Relaxed point defects in HfScZr2N4 (R-3m)

Each is one defect in a periodic cell, named by the atoms that it adds and removes. Nearby atoms may have rearranged, and its site needn't be the most stable one. Unless it was free, the lattice is the bulk crystal's, which may come from another functional.

One interstitial H atom (HHf7N28Sc7Zr14), relaxed in r2SCAN with the lattice free:
57
Lattice="-8.0443 -2.7866 0 6.4354 -5.5732 0 -19.3062 3.7155 10.548" pbc="T T T"
Hf -3.205 -5.578 0.018
Hf 0.001 -5.572 0.034
Hf 3.217 -5.563 0.018
Hf -8.034 -2.789 0.018
Hf -4.826 -2.774 0.018
Hf -1.615 -2.792 0.018
Hf 1.6 -2.793 0.018
N -4.822 -6.497 1.301
N -1.617 -6.509 1.29
N -6.432 -3.72 1.301
N -3.222 -3.714 1.301
N -0.001 -3.702 1.29
N -4.813 -0.932 1.29
N -1.607 -0.928 1.284
Zr -8.049 -4.642 2.668
Zr -4.825 -4.644 2.667
Zr -1.59 -4.646 2.658
Zr -12.88 -1.871 2.658
Zr -9.65 -1.863 2.668
Zr -3.212 -1.852 2.668
Zr -6.441 -1.841 2.658
N -9.653 -5.568 3.98
N -6.426 -5.572 3.966
N -11.256 -2.787 3.98
N -8.046 -2.789 3.98
N -4.829 -2.793 3.966
N -9.656 0.008 3.966
N -6.434 0.001 3.997
Sc -12.873 -3.72 5.278
Sc -9.652 -3.715 5.288
Sc -6.434 -3.718 5.284
Sc -17.699 -0.926 5.284
Sc -14.472 -0.928 5.278
Sc -11.257 -0.927 5.284
Sc -8.046 -0.922 5.278
N -11.357 -4.699 6.537
N -9.651 -1.746 6.537
N -14.382 0.874 6.537
N -14.493 -4.647 6.61
N -12.86 -1.868 6.61
N -16.083 -1.843 6.61
N -11.261 0.93 6.59
H -9.652 -3.715 7.325
Zr -17.695 -2.781 7.903
Zr -14.478 -2.786 7.907
Zr -11.228 -2.807 7.898
Zr -8.078 -2.803 7.898
Zr -19.31 -0.001 7.903
Zr -16.085 0.04 7.898
Zr -12.865 -0.002 7.903
N -19.308 -3.723 9.279
N -16.078 -3.724 9.28
N -20.919 -0.922 9.279
N -17.688 -0.926 9.279
N -14.491 -0.931 9.28
N -19.301 1.871 9.28
N -16.087 1.859 9.446
